Relaxed structures from a DFT study of atomic O adsorbed on bare β-Mo2N(001)

They can include metastable forms and reference structures, such as a clean host or a free molecule. Learned potentials proposed many of the starting structures, and made any amorphous part.

A slab (Mo64N32O), relaxed in r2SCAN+rVV10 with the first 48 atoms held:
97
Lattice="12.0144 0 0 0 12.0144 0 0 0 23" pbc="T T F"
Mo 3.004 0 5
Mo 9.011 0 5
Mo 0 3.004 5
Mo 6.007 3.004 5
Mo 3.004 6.007 5
Mo 9.011 6.007 5
Mo 0 9.011 5
Mo 6.007 9.011 5
N 4.505 1.502 5.111
N 10.513 1.502 5.111
N 1.502 4.505 5.111
N 7.509 4.505 5.111
N 4.505 7.509 5.111
N 10.513 7.509 5.111
N 1.502 10.513 5.111
N 7.509 10.513 5.111
Mo 0 0 5.221
Mo 6.007 0 5.221
Mo 3.004 3.004 5.221
Mo 9.011 3.004 5.221
Mo 0 6.007 5.221
Mo 6.007 6.007 5.221
Mo 3.004 9.011 5.221
Mo 9.011 9.011 5.221
Mo 1.502 1.502 6.975
Mo 7.509 1.502 6.975
Mo 4.505 4.505 6.975
Mo 10.513 4.505 6.975
Mo 1.502 7.509 6.975
Mo 7.509 7.509 6.975
Mo 4.505 10.513 6.975
Mo 10.513 10.513 6.975
N 3.004 0 7.085
N 9.011 0 7.085
N 0 3.004 7.085
N 6.007 3.004 7.085
N 3.004 6.007 7.085
N 9.011 6.007 7.085
N 0 9.011 7.085
N 6.007 9.011 7.085
Mo 4.505 1.502 7.196
Mo 10.513 1.502 7.196
Mo 1.502 4.505 7.196
Mo 7.509 4.505 7.196
Mo 4.505 7.509 7.196
Mo 10.513 7.509 7.196
Mo 1.502 10.513 7.196
Mo 7.509 10.513 7.196
N 1.487 1.502 9.099
N 7.505 1.491 9.085
N 4.495 4.501 9.085
N 10.508 4.504 9.079
N 1.497 7.506 9.07
N 7.508 7.505 9.079
N 4.505 10.498 9.099
N 10.51 10.508 9.07
Mo 3.037 0.033 9.197
Mo 2.978 3.003 9.206
Mo 8.999 3.009 9.18
Mo 0.007 6.003 9.184
Mo 6.013 5.995 9.18
Mo 3.001 9.012 9.182
Mo 9.006 9.018 9.184
Mo 0.002 12.012 9.182
Mo 6.007 11.989 9.206
Mo 0 2.998 9.311
Mo 6.034 3.03 9.31
Mo 2.996 6.008 9.312
Mo 9.006 6.002 9.311
Mo 11.934 8.93 9.269
Mo 6.002 9.011 9.311
Mo 9.012 12.007 9.312
Mo 4.539 1.536 10.942
Mo 10.531 1.491 10.977
Mo 1.502 4.464 10.988
Mo 7.505 4.501 10.976
Mo 4.495 7.527 10.977
Mo 10.509 7.505 10.974
Mo 7.468 10.512 10.988
Mo 1.55 10.56 11.015
Mo 1.72 1.352 11.099
Mo 7.571 1.531 11.071
Mo 10.534 4.482 11.063
Mo 4.535 4.568 11.071
Mo 1.454 7.519 11.061
Mo 7.486 7.531 11.063
Mo 10.524 10.465 11.061
Mo 4.357 10.731 11.099
N 11.958 0.017 11.335
N 3.021 8.954 11.334
N 6.049 0.055 11.377
N 3.059 3.045 11.377
N 9.026 3.032 11.384
N 6.036 6.022 11.383
N 12.006 5.999 11.371
N 9.003 9.002 11.371
O 2.683 11.693 12.196

A slab (Mo64N32O), relaxed in rev-vdW-DF2 with the first 48 atoms held:
97
Lattice="12.0456 0 0 0 12.0456 0 0 0 23.0598" pbc="T T F"
Mo 3.012 0 5.013
Mo 9.034 0 5.013
Mo 0 3.012 5.013
Mo 6.023 3.012 5.013
Mo 3.012 6.023 5.013
Mo 9.034 6.023 5.013
Mo 0 9.034 5.013
Mo 6.023 9.034 5.013
N 4.517 1.506 5.124
N 10.54 1.506 5.124
N 1.506 4.517 5.124
N 7.529 4.517 5.124
N 4.517 7.529 5.124
N 10.54 7.529 5.124
N 1.506 10.54 5.124
N 7.529 10.54 5.124
Mo 0 0 5.235
Mo 6.023 0 5.235
Mo 3.012 3.012 5.235
Mo 9.034 3.012 5.235
Mo 0 6.023 5.235
Mo 6.023 6.023 5.235
Mo 3.012 9.034 5.235
Mo 9.034 9.034 5.235
Mo 1.506 1.506 6.993
Mo 7.529 1.506 6.993
Mo 4.517 4.517 6.993
Mo 10.54 4.517 6.993
Mo 1.506 7.529 6.993
Mo 7.529 7.529 6.993
Mo 4.517 10.54 6.993
Mo 10.54 10.54 6.993
N 3.012 0 7.103
N 9.034 0 7.103
N 0 3.012 7.103
N 6.023 3.012 7.103
N 3.012 6.023 7.103
N 9.034 6.023 7.103
N 0 9.034 7.103
N 6.023 9.034 7.103
Mo 4.517 1.506 7.215
Mo 10.54 1.506 7.215
Mo 1.506 4.517 7.215
Mo 7.529 4.517 7.215
Mo 4.517 7.529 7.215
Mo 10.54 7.529 7.215
Mo 1.506 10.54 7.215
Mo 7.529 10.54 7.215
N 1.496 1.507 9.125
N 7.528 1.497 9.109
N 4.509 4.516 9.109
N 10.538 4.516 9.104
N 1.502 7.528 9.099
N 7.528 7.526 9.104
N 4.518 10.53 9.125
N 10.54 10.536 9.099
Mo 3.036 0.024 9.22
Mo 2.99 3.014 9.225
Mo 9.026 3.017 9.203
Mo 0.006 6.018 9.206
Mo 6.028 6.014 9.203
Mo 3.008 9.038 9.211
Mo 9.029 9.04 9.206
Mo 0.004 12.043 9.211
Mo 6.025 12.025 9.226
Mo 0.001 3.005 9.331
Mo 6.041 3.03 9.33
Mo 3.004 6.024 9.332
Mo 9.03 6.018 9.33
Mo 6.016 9.036 9.331
Mo 11.976 8.964 9.292
Mo 9.036 12.038 9.332
Mo 4.547 1.536 10.984
Mo 10.557 1.501 11.019
Mo 1.504 4.481 11.027
Mo 7.524 4.512 11.015
Mo 4.513 7.545 11.019
Mo 10.539 7.527 11.011
Mo 7.493 10.538 11.026
Mo 1.704 1.353 11.134
Mo 7.579 1.529 11.102
Mo 10.557 4.498 11.096
Mo 4.54 4.567 11.102
Mo 1.468 7.532 11.096
Mo 7.51 7.546 11.096
Mo 10.544 10.503 11.096
Mo 1.559 10.593 11.055
Mo 4.365 10.739 11.134
N 6.058 0.043 11.393
N 11.987 0.013 11.364
N 3.054 3.046 11.392
N 9.045 3.033 11.399
N 6.045 6.033 11.398
N 12.036 6.014 11.389
N 3.025 8.975 11.364
N 9.026 9.025 11.389
O 2.705 11.738 12.234

A slab (Mo64N32O), relaxed in vdW-DF2 with the first 48 atoms held:
97
Lattice="12.3616 0 0 0 12.3616 0 0 0 23.6647" pbc="T T F"
Mo 3.091 0 5.145
Mo 9.271 0 5.145
Mo 0 3.091 5.145
Mo 6.181 3.091 5.145
Mo 3.091 6.181 5.145
Mo 9.271 6.181 5.145
Mo 0 9.271 5.145
Mo 6.181 9.271 5.145
N 4.635 1.545 5.259
N 10.817 1.545 5.259
N 1.545 4.635 5.259
N 7.726 4.635 5.259
N 4.635 7.726 5.259
N 10.817 7.726 5.259
N 1.545 10.817 5.259
N 7.726 10.817 5.259
Mo 0 0 5.372
Mo 6.181 0 5.372
Mo 3.091 3.091 5.372
Mo 9.271 3.091 5.372
Mo 0 6.181 5.372
Mo 6.181 6.181 5.372
Mo 3.091 9.271 5.372
Mo 9.271 9.271 5.372
Mo 1.545 1.545 7.177
Mo 7.726 1.545 7.177
Mo 4.635 4.635 7.177
Mo 10.817 4.635 7.177
Mo 1.545 7.726 7.177
Mo 7.726 7.726 7.177
Mo 4.635 10.817 7.177
Mo 10.817 10.817 7.177
N 3.091 0 7.29
N 9.271 0 7.29
N 0 3.091 7.29
N 6.181 3.091 7.29
N 3.091 6.181 7.29
N 9.271 6.181 7.29
N 0 9.271 7.29
N 6.181 9.271 7.29
Mo 4.635 1.545 7.404
Mo 10.817 1.545 7.404
Mo 1.545 4.635 7.404
Mo 7.726 4.635 7.404
Mo 4.635 7.726 7.404
Mo 10.817 7.726 7.404
Mo 1.545 10.817 7.404
Mo 7.726 10.817 7.404
N 1.541 7.724 9.344
N 10.815 10.813 9.344
N 1.524 1.545 9.38
N 7.72 1.531 9.367
N 4.622 4.63 9.367
N 10.815 4.634 9.362
N 7.725 7.724 9.362
Mo 3.077 9.278 9.45
N 4.636 10.795 9.38
Mo 3.129 0.039 9.477
Mo 3.064 3.084 9.486
Mo 9.264 3.097 9.453
Mo 0.01 6.175 9.458
Mo 6.188 6.173 9.453
Mo 9.265 9.281 9.458
Mo 0.007 12.348 9.45
Mo 6.175 12.335 9.486
Mo 0.006 3.082 9.628
Mo 6.215 3.125 9.618
Mo 3.085 6.184 9.62
Mo 9.262 6.171 9.623
Mo 12.267 9.177 9.568
Mo 6.172 9.278 9.628
Mo 9.275 12.356 9.62
Mo 10.836 1.52 11.326
Mo 4.693 1.603 11.293
Mo 1.549 4.589 11.337
Mo 7.724 4.633 11.322
Mo 4.61 7.745 11.325
Mo 10.809 7.718 11.32
Mo 7.679 10.819 11.337
Mo 1.809 1.401 11.44
Mo 7.806 1.587 11.414
Mo 10.84 4.599 11.408
Mo 4.677 4.716 11.414
Mo 1.472 7.727 11.398
Mo 7.69 7.75 11.408
Mo 10.817 10.743 11.398
Mo 1.588 10.859 11.367
Mo 4.493 11.081 11.44
N 12.288 0.017 11.639
N 3.107 9.197 11.638
N 6.242 0.075 11.709
N 9.29 3.126 11.718
N 3.165 3.151 11.709
N 6.216 6.199 11.717
N 12.344 6.163 11.7
N 9.253 9.253 11.7
O 2.751 12.021 12.557

A slab (Mo64N32O), relaxed in RPBE with the first 48 atoms held:
97
Lattice="12.137 0 0 0 12.137 0 0 0 23.2346" pbc="T T F"
Mo 3.035 0 5.051
Mo 9.103 0 5.051
Mo 0 3.035 5.051
Mo 6.068 3.035 5.051
Mo 3.035 6.068 5.051
Mo 9.103 6.068 5.051
Mo 0 9.103 5.051
Mo 6.068 9.103 5.051
N 4.551 1.517 5.163
N 10.62 1.517 5.163
N 1.517 4.551 5.163
N 7.586 4.551 5.163
N 4.551 7.586 5.163
N 10.62 7.586 5.163
N 1.517 10.62 5.163
N 7.586 10.62 5.163
Mo 0 0 5.274
Mo 6.068 0 5.274
Mo 3.035 3.035 5.274
Mo 9.103 3.035 5.274
Mo 0 6.068 5.274
Mo 6.068 6.068 5.274
Mo 3.035 9.103 5.274
Mo 9.103 9.103 5.274
Mo 1.517 1.517 7.046
Mo 7.586 1.517 7.046
Mo 4.551 4.551 7.046
Mo 10.62 4.551 7.046
Mo 1.517 7.586 7.046
Mo 7.586 7.586 7.046
Mo 4.551 10.62 7.046
Mo 10.62 10.62 7.046
N 3.035 0 7.157
N 9.103 0 7.157
N 0 3.035 7.157
N 6.068 3.035 7.157
N 3.035 6.068 7.157
N 9.103 6.068 7.157
N 0 9.103 7.157
N 6.068 9.103 7.157
Mo 4.551 1.517 7.269
Mo 10.62 1.517 7.269
Mo 1.517 4.551 7.269
Mo 7.586 4.551 7.269
Mo 4.551 7.586 7.269
Mo 10.62 7.586 7.269
Mo 1.517 10.62 7.269
Mo 7.586 10.62 7.269
N 1.508 1.517 9.2
N 7.585 1.509 9.182
N 10.617 4.55 9.178
N 4.543 4.551 9.182
N 1.513 7.585 9.171
N 7.584 7.583 9.178
N 4.551 10.61 9.2
N 10.619 10.616 9.171
Mo 3.062 0.028 9.292
Mo 3.01 3.036 9.316
Mo 9.093 3.039 9.288
Mo 0.004 6.064 9.293
Mo 6.074 6.059 9.288
Mo 3.033 9.107 9.301
Mo 9.098 9.107 9.293
Mo 0.004 12.136 9.302
Mo 6.07 12.113 9.316
Mo 0.003 3.026 9.405
Mo 6.092 3.057 9.403
Mo 3.027 6.069 9.406
Mo 9.099 6.065 9.405
Mo 12.061 9.026 9.363
Mo 6.061 9.105 9.405
Mo 9.103 12.13 9.406
Mo 10.636 1.508 11.102
Mo 4.585 1.552 11.066
Mo 1.52 4.513 11.11
Mo 7.581 4.547 11.096
Mo 4.542 7.601 11.102
Mo 10.618 7.584 11.095
Mo 7.548 10.622 11.11
Mo 1.574 10.676 11.147
Mo 1.718 1.356 11.216
Mo 7.638 1.545 11.181
Mo 10.638 4.529 11.174
Mo 4.579 4.604 11.181
Mo 1.475 7.583 11.175
Mo 7.564 7.604 11.174
Mo 10.618 10.578 11.175
Mo 4.391 10.822 11.216
N 6.105 0.047 11.499
N 12.065 0.011 11.472
N 3.08 3.07 11.499
N 9.113 3.058 11.506
N 6.093 6.078 11.506
N 12.124 6.058 11.497
N 3.046 9.03 11.471
N 9.092 9.09 11.497
O 2.705 11.806 12.353
